Relaxed structures from a DFT study of Al(hfac) adsorbed on Rh(111)

They can include metastable forms and reference structures, such as a clean host or a free molecule. Learned potentials proposed many of the starting structures, and made any amorphous part.

A slab (AlC5F6HO2Rh100), relaxed in rev-vdW-DF2 with the first 50 atoms held:
115
Lattice="13.4753 0 0 -6.7377 11.67 0 0 0 27.5" pbc="T T F"
Rh 0 1.556 6
Rh 2.695 1.556 6
Rh 5.39 1.556 6
Rh 8.085 1.556 6
Rh 10.78 1.556 6
Rh -1.347 3.89 6
Rh 1.348 3.89 6
Rh 4.043 3.89 6
Rh 6.738 3.89 6
Rh 9.433 3.89 6
Rh -2.695 6.224 6
Rh 0 6.224 6
Rh 2.695 6.224 6
Rh 5.39 6.224 6
Rh 8.085 6.224 6
Rh -4.043 8.558 6
Rh -1.347 8.558 6
Rh 1.348 8.558 6
Rh 4.043 8.558 6
Rh 6.738 8.558 6
Rh -5.39 10.892 6
Rh -2.695 10.892 6
Rh 0 10.892 6
Rh 2.695 10.892 6
Rh 5.39 10.892 6
Rh 1.348 0.778 8.2
Rh 4.043 0.778 8.2
Rh 6.738 0.778 8.2
Rh 9.433 0.778 8.2
Rh 12.128 0.778 8.2
Rh 0 3.112 8.2
Rh 2.695 3.112 8.2
Rh 5.39 3.112 8.2
Rh 8.085 3.112 8.2
Rh 10.78 3.112 8.2
Rh -1.347 5.446 8.2
Rh 1.348 5.446 8.2
Rh 4.043 5.446 8.2
Rh 6.738 5.446 8.2
Rh 9.433 5.446 8.2
Rh -2.695 7.78 8.2
Rh 0 7.78 8.2
Rh 2.695 7.78 8.2
Rh 5.39 7.78 8.2
Rh 8.085 7.78 8.2
Rh -4.043 10.114 8.2
Rh -1.347 10.114 8.2
Rh 1.348 10.114 8.2
Rh 4.043 10.114 8.2
Rh 6.738 10.114 8.2
Rh -2.686 4.675 10.33
Rh 5.395 4.671 10.344
Rh 5.391 0.001 10.356
Rh 8.087 0.016 10.381
Rh 10.777 0.015 10.376
Rh 13.469 0.001 10.36
Rh 1.34 2.334 10.359
Rh 4.048 2.334 10.36
Rh 6.757 2.324 10.388
Rh 9.425 2.319 10.365
Rh 12.111 2.327 10.378
Rh 0.001 4.667 10.352
Rh 2.697 4.671 10.353
Rh 8.093 4.659 10.389
Rh -1.352 7.002 10.355
Rh 1.353 7.008 10.355
Rh 4.052 7.004 10.367
Rh 6.745 6.995 10.372
Rh 9.419 6.991 10.377
Rh -2.7 9.331 10.361
Rh 0.002 9.342 10.36
Rh 5.389 9.339 10.368
Rh 8.082 9.332 10.363
Rh 2.699 9.352 10.366
Rh -4.046 11.669 10.357
Rh 0.002 1.548 12.528
Rh 5.347 1.539 12.527
Rh 2.681 1.552 12.525
Rh -1.295 3.918 12.51
Rh 1.361 3.893 12.522
Rh 4.032 3.894 12.523
Rh 6.673 3.867 12.52
Rh 9.527 3.891 12.467
Rh -2.669 6.249 12.52
Rh 0.018 6.235 12.524
Rh 2.697 6.227 12.528
Rh 5.384 6.226 12.535
Rh -4.048 8.551 12.539
Rh -1.342 8.559 12.526
Rh 1.352 8.554 12.528
Rh 4.042 8.561 12.533
Rh 6.74 8.553 12.539
Rh -5.392 10.89 12.528
Rh -2.712 10.876 12.524
Rh -0.017 10.872 12.529
Rh 2.696 10.876 12.527
Rh 5.393 10.899 12.535
Rh 10.773 1.603 12.702
Rh 8.086 6.22 12.675
Rh 8.018 1.519 12.809
Al 8.21 4.476 14.469
C 10.168 2.278 14.643
O 9.887 3.658 14.603
C 8.982 1.403 14.748
H 9.189 0.371 15.048
C 7.649 1.887 14.993
O 7.324 3.162 15.298
F 5.389 1.214 15.413
F 0.169 11.3 15.412
F -1.125 2.763 15.511
C 6.683 0.939 15.706
C 11.232 2.032 15.714
F 11.586 0.726 15.78
F 10.751 2.378 16.941
F 6.825 1.072 17.044

A slab (AlC5F6HO2Rh100), relaxed in rev-vdW-DF2 with the first 50 atoms held:
115
Lattice="13.4753 0 0 -6.7377 11.67 0 0 0 27.5" pbc="T T F"
Rh 0 1.556 6
Rh 2.695 1.556 6
Rh 5.39 1.556 6
Rh 8.085 1.556 6
Rh 10.78 1.556 6
Rh -1.347 3.89 6
Rh 1.348 3.89 6
Rh 4.043 3.89 6
Rh 6.738 3.89 6
Rh 9.433 3.89 6
Rh -2.695 6.224 6
Rh 0 6.224 6
Rh 2.695 6.224 6
Rh 5.39 6.224 6
Rh 8.085 6.224 6
Rh -4.043 8.558 6
Rh -1.347 8.558 6
Rh 1.348 8.558 6
Rh 4.043 8.558 6
Rh 6.738 8.558 6
Rh -5.39 10.892 6
Rh -2.695 10.892 6
Rh 0 10.892 6
Rh 2.695 10.892 6
Rh 5.39 10.892 6
Rh 1.348 0.778 8.2
Rh 4.043 0.778 8.2
Rh 6.738 0.778 8.2
Rh 9.433 0.778 8.2
Rh 12.128 0.778 8.2
Rh 0 3.112 8.2
Rh 2.695 3.112 8.2
Rh 5.39 3.112 8.2
Rh 8.085 3.112 8.2
Rh 10.78 3.112 8.2
Rh -1.347 5.446 8.2
Rh 1.348 5.446 8.2
Rh 4.043 5.446 8.2
Rh 6.738 5.446 8.2
Rh 9.433 5.446 8.2
Rh -2.695 7.78 8.2
Rh 0 7.78 8.2
Rh 2.695 7.78 8.2
Rh 5.39 7.78 8.2
Rh 8.085 7.78 8.2
Rh -4.043 10.114 8.2
Rh -1.347 10.114 8.2
Rh 1.348 10.114 8.2
Rh 4.043 10.114 8.2
Rh 6.738 10.114 8.2
Rh 4.034 2.339 10.331
Rh -0.005 9.337 10.342
Rh 5.394 0.012 10.388
Rh 8.083 0.022 10.392
Rh 10.779 0 10.356
Rh 1.349 2.331 10.358
Rh 6.755 2.334 10.363
Rh 9.419 2.328 10.381
Rh 12.123 2.331 10.36
Rh -0.008 4.67 10.355
Rh 2.696 4.669 10.354
Rh 5.405 4.658 10.376
Rh 8.074 4.658 10.375
Rh 10.765 4.662 10.366
Rh -1.354 7.01 10.365
Rh 1.345 7.002 10.353
Rh 4.045 6.996 10.359
Rh 6.74 6.996 10.359
Rh 9.43 6.999 10.367
Rh -5.385 9.335 10.363
Rh -2.693 9.345 10.371
Rh 2.694 9.341 10.359
Rh 5.393 9.333 10.357
Rh -6.731 11.668 10.361
Rh -4.027 11.664 10.377
Rh 10.804 1.55 12.526
Rh -0.001 1.558 12.526
Rh 2.666 1.562 12.521
Rh 5.348 1.637 12.468
Rh -1.344 3.892 12.529
Rh 1.332 3.897 12.526
Rh 3.999 3.92 12.509
Rh 9.447 3.901 12.527
Rh -2.697 6.219 12.533
Rh -0.001 6.222 12.528
Rh 2.687 6.231 12.521
Rh 5.399 6.229 12.528
Rh 8.08 6.221 12.538
Rh -1.346 8.545 12.534
Rh 1.35 8.544 12.523
Rh 4.054 8.545 12.525
Rh -4.036 8.558 12.541
Rh 6.743 8.554 12.529
Rh 0.047 10.843 12.52
Rh -5.38 10.887 12.535
Rh 2.728 10.86 12.525
Rh 5.413 10.881 12.524
Rh 6.704 3.86 12.707
Rh -2.691 10.888 12.675
Rh 8.149 1.514 12.808
Al 5.482 0.208 14.472
O 5.359 2.07 14.605
C 6.416 2.999 14.647
C 7.765 2.408 14.75
C 8.011 1.01 14.987
H 8.557 3.1 15.05
O 7.067 0.09 15.29
F 10.336 1.489 15.407
F 2.982 11.054 15.406
F 4.91 4.65 15.518
C 9.313 0.643 15.7
C 6.101 4.044 15.718
F 7.058 5.001 15.782
F 6.043 3.454 16.944
F 9.128 0.7 17.039

A slab (AlC5F6HO2Rh100), relaxed in rev-vdW-DF2 with the first 50 atoms held:
115
Lattice="13.4753 0 0 -6.7377 11.67 0 0 0 27.5" pbc="T T F"
Rh 0 1.556 6
Rh 2.695 1.556 6
Rh 5.39 1.556 6
Rh 8.085 1.556 6
Rh 10.78 1.556 6
Rh -1.347 3.89 6
Rh 1.348 3.89 6
Rh 4.043 3.89 6
Rh 6.738 3.89 6
Rh 9.433 3.89 6
Rh -2.695 6.224 6
Rh 0 6.224 6
Rh 2.695 6.224 6
Rh 5.39 6.224 6
Rh 8.085 6.224 6
Rh -4.043 8.558 6
Rh -1.347 8.558 6
Rh 1.348 8.558 6
Rh 4.043 8.558 6
Rh 6.738 8.558 6
Rh -5.39 10.892 6
Rh -2.695 10.892 6
Rh 0 10.892 6
Rh 2.695 10.892 6
Rh 5.39 10.892 6
Rh 1.348 0.778 8.2
Rh 4.043 0.778 8.2
Rh 6.738 0.778 8.2
Rh 9.433 0.778 8.2
Rh 12.128 0.778 8.2
Rh 0 3.112 8.2
Rh 2.695 3.112 8.2
Rh 5.39 3.112 8.2
Rh 8.085 3.112 8.2
Rh 10.78 3.112 8.2
Rh -1.347 5.446 8.2
Rh 1.348 5.446 8.2
Rh 4.043 5.446 8.2
Rh 6.738 5.446 8.2
Rh 9.433 5.446 8.2
Rh -2.695 7.78 8.2
Rh 0 7.78 8.2
Rh 2.695 7.78 8.2
Rh 5.39 7.78 8.2
Rh 8.085 7.78 8.2
Rh -4.043 10.114 8.2
Rh -1.347 10.114 8.2
Rh 1.348 10.114 8.2
Rh 4.043 10.114 8.2
Rh 6.738 10.114 8.2
Rh 0 0.002 10.361
Rh 2.694 0 10.363
Rh 10.779 0.001 10.363
Rh -1.347 2.34 10.366
Rh 1.347 2.337 10.364
Rh 4.042 2.334 10.361
Rh 6.737 2.334 10.36
Rh 9.433 2.336 10.362
Rh -2.691 4.668 10.357
Rh -0.005 4.668 10.361
Rh 2.692 4.67 10.362
Rh 5.389 4.669 10.361
Rh 8.087 4.67 10.361
Rh -4.042 7.007 10.358
Rh -1.346 7.001 10.383
Rh 1.345 7.006 10.361
Rh 4.04 7.001 10.364
Rh 6.738 7.003 10.363
Rh -5.388 9.335 10.367
Rh -2.699 9.333 10.357
Rh 0.002 9.332 10.357
Rh 2.689 9.332 10.366
Rh 5.389 9.335 10.362
Rh -1.349 11.668 10.361
Rh 1.346 11.669 10.362
Rh 0.003 1.551 12.533
Rh 2.699 1.554 12.533
Rh 5.393 1.557 12.53
Rh 8.087 1.555 12.531
Rh 10.78 1.552 12.532
Rh -1.346 3.881 12.537
Rh 1.353 3.884 12.535
Rh 4.048 3.887 12.529
Rh 6.739 3.887 12.53
Rh 9.434 3.886 12.534
Rh 2.703 6.223 12.535
Rh 5.394 6.222 12.533
Rh 8.084 6.223 12.534
Rh -4.048 8.562 12.539
Rh 1.356 8.561 12.537
Rh 4.049 8.558 12.533
Rh 6.736 8.558 12.533
Rh -5.391 10.894 12.533
Rh -2.695 10.893 12.534
Rh 0.004 10.893 12.534
Rh 2.698 10.894 12.533
Rh 5.392 10.891 12.532
Rh -2.731 6.207 12.552
Rh 0.044 6.197 12.58
Rh -1.352 8.6 12.551
Al -1.247 6.969 14.479
O -2.219 6 15.716
O -0.795 8.248 15.733
F 8.62 5.385 16.479
F -1.312 10.882 16.531
C -2.794 6.503 16.752
C -1.497 8.539 16.771
C -2.524 7.757 17.302
C 9.618 5.585 17.366
C -1.113 9.878 17.412
F 10.153 4.387 17.676
F 0.19 9.874 17.759
H -3.07 8.097 18.176
F 9.083 6.112 18.489
F -1.844 10.136 18.517

A slab (AlC5F6HO2Rh100), relaxed in rev-vdW-DF2 with the first 50 atoms held:
115
Lattice="13.4753 0 0 -6.7377 11.67 0 0 0 27.5" pbc="T T F"
Rh 0 1.556 6
Rh 2.695 1.556 6
Rh 5.39 1.556 6
Rh 8.085 1.556 6
Rh 10.78 1.556 6
Rh -1.347 3.89 6
Rh 1.348 3.89 6
Rh 4.043 3.89 6
Rh 6.738 3.89 6
Rh 9.433 3.89 6
Rh -2.695 6.224 6
Rh 0 6.224 6
Rh 2.695 6.224 6
Rh 5.39 6.224 6
Rh 8.085 6.224 6
Rh -4.043 8.558 6
Rh -1.347 8.558 6
Rh 1.348 8.558 6
Rh 4.043 8.558 6
Rh 6.738 8.558 6
Rh -5.39 10.892 6
Rh -2.695 10.892 6
Rh 0 10.892 6
Rh 2.695 10.892 6
Rh 5.39 10.892 6
Rh 1.348 0.778 8.2
Rh 4.043 0.778 8.2
Rh 6.738 0.778 8.2
Rh 9.433 0.778 8.2
Rh 12.128 0.778 8.2
Rh 0 3.112 8.2
Rh 2.695 3.112 8.2
Rh 5.39 3.112 8.2
Rh 8.085 3.112 8.2
Rh 10.78 3.112 8.2
Rh -1.347 5.446 8.2
Rh 1.348 5.446 8.2
Rh 4.043 5.446 8.2
Rh 6.738 5.446 8.2
Rh 9.433 5.446 8.2
Rh -2.695 7.78 8.2
Rh 0 7.78 8.2
Rh 2.695 7.78 8.2
Rh 5.39 7.78 8.2
Rh 8.085 7.78 8.2
Rh -4.043 10.114 8.2
Rh -1.347 10.114 8.2
Rh 1.348 10.114 8.2
Rh 4.043 10.114 8.2
Rh 6.738 10.114 8.2
Rh -0.009 4.677 10.336
Rh 0.004 0.005 10.367
Rh 2.695 0.011 10.377
Rh 5.388 0 10.358
Rh 8.087 0 10.357
Rh 10.783 0 10.36
Rh -1.337 2.334 10.367
Rh 1.366 2.317 10.353
Rh 4.033 2.326 10.372
Rh 6.732 2.334 10.363
Rh 9.435 2.335 10.357
Rh 2.695 4.668 10.373
Rh 5.364 4.657 10.4
Rh 8.078 4.668 10.356
Rh 10.778 4.67 10.358
Rh -4.045 7.004 10.359
Rh -1.344 7.002 10.367
Rh 1.347 6.998 10.364
Rh 4.041 6.997 10.363
Rh 6.728 6.997 10.364
Rh -5.388 9.34 10.362
Rh -2.696 9.341 10.361
Rh 0.003 9.332 10.362
Rh 2.696 9.333 10.362
Rh 5.39 9.334 10.364
Rh 5.419 1.538 12.517
Rh 8.1 1.555 12.524
Rh 10.782 1.553 12.528
Rh -1.361 3.896 12.528
Rh 1.278 3.867 12.462
Rh 6.759 3.898 12.527
Rh 9.432 3.889 12.527
Rh -2.697 6.226 12.53
Rh -0.006 6.227 12.541
Rh 5.406 6.241 12.538
Rh 8.093 6.227 12.53
Rh -4.04 8.557 12.529
Rh -1.348 8.56 12.532
Rh 1.348 8.559 12.536
Rh 4.051 8.564 12.537
Rh 6.747 8.566 12.533
Rh -5.39 10.894 12.534
Rh -2.694 10.881 12.526
Rh 0.011 10.883 12.523
Rh 2.701 10.895 12.529
Rh 5.39 10.891 12.532
Rh 0.007 1.553 12.556
Rh 4.067 3.87 12.59
Rh 2.708 6.274 12.602
Rh 2.716 1.574 12.721
Al 2.308 4.856 14.498
O 3.509 3.481 14.722
C 2.957 2.182 14.756
F 5.213 1.404 15.143
C 1.582 2.071 15.291
H 1.193 1.061 15.424
F -3.163 11.667 15.546
C 3.92 1.307 15.574
C 0.849 3.112 15.797
F -1.477 3.577 15.767
O 1.18 4.402 15.802
F -0.879 1.565 16.386
C -0.517 2.868 16.422
F 3.931 1.691 16.872
F -0.534 3.27 17.711
